Relaxed structures: Pm-3m NiAl(110) on R3m BaTiO3(11-20)

2 cells of NiAl(110) on 1 of BaTiO3(11-20), with [1-10] along [1-10-1]; the film is strained by −0.8% and −1.1% in the plane and +0.6% along its normal. The learned potential PET-MAD placed the film on the substrate, for up to three pairs of terminations. DFT then relaxed up to 6 Å on each side of the interface, with the rest of the substrate held and the rest of the film rigid, and the same atoms of each slab alone.

The strained slab of Pm-3m NiAl(110) alone (12 Al and 12 Ni atoms), relaxed in r2SCAN+rVV10:
24
Lattice="4.0016 0 0 0.0153 5.6645 0 0 0 24" pbc="T T F"
Al 1.929 1.222 6.802
Al 1.937 4.055 6.802
Ni 3.934 2.639 7.021
Ni 3.942 5.471 7.021
Al 3.93 1.222 8.934
Ni 1.933 2.639 8.947
Al 3.938 4.055 8.934
Ni 1.941 5.471 8.947
Al 1.93 1.222 10.973
Ni 3.935 2.639 10.954
Al 1.938 4.055 10.973
Ni 3.942 5.471 10.954
Al 3.931 1.222 13.008
Ni 1.934 2.638 13.016
Al 3.939 4.055 13.008
Ni 1.942 5.471 13.016
Al 1.93 1.223 15.047
Ni 3.935 2.638 14.995
Al 1.938 4.055 15.047
Ni 3.942 5.47 14.995
Ni 1.933 2.639 16.98
Ni 1.941 5.471 16.98
Al 3.93 1.224 17.131
Al 3.938 4.056 17.131
